Relaxed crystal structures

CdZn2O3 (Cc), relaxed in r2SCAN:
{"group": "Cc", "cell": {"a": 5.761, "b": 10.081, "c": 5.713, "beta": 108.58}, "sites": [["Cd", "4a", 0, 0.0876, 0], ["Zn", "4a", 0.0004, 0.4176, 0.0068], ["Zn", "4a", 0.0017, 0.2558, 0.508], ["O", "4a", 0.0987, 0.4189, 0.3716], ["O", "4a", 0.1405, 0.2671, 0.8741], ["O", "4a", 0.1429, 0.0986, 0.403]]}

ZnGeTeO6 (P42nm), relaxed in r2SCAN:
{"group": "P4_2nm", "cell": {"a": 4.572, "c": 8.961}, "sites": [["Zn", "2a", 0, 0, 0], ["Ge", "2a", 0, 0, 0.3302], ["Te", "2a", 0, 0, 0.6665], ["O", "4c", 0.315, 0.315, 0.9963], ["O", "4c", 0.2959, 0.2959, 0.3227], ["O", "4c", 0.3, 0.3, 0.6759]]}

CdZn2O3 (Cmc21), relaxed in r2SCAN:
{"group": "Cmc2_1", "cell": {"a": 10.12, "b": 5.833, "c": 5.326}, "sites": [["Cd", "4a", 0, 0.1769, 0.5], ["Zn", "8b", 0.1709, 0.3361, 0.0057], ["O", "8b", 0.1817, 0.3487, 0.3761], ["O", "4a", 0, 0.1937, 0.9194]]}
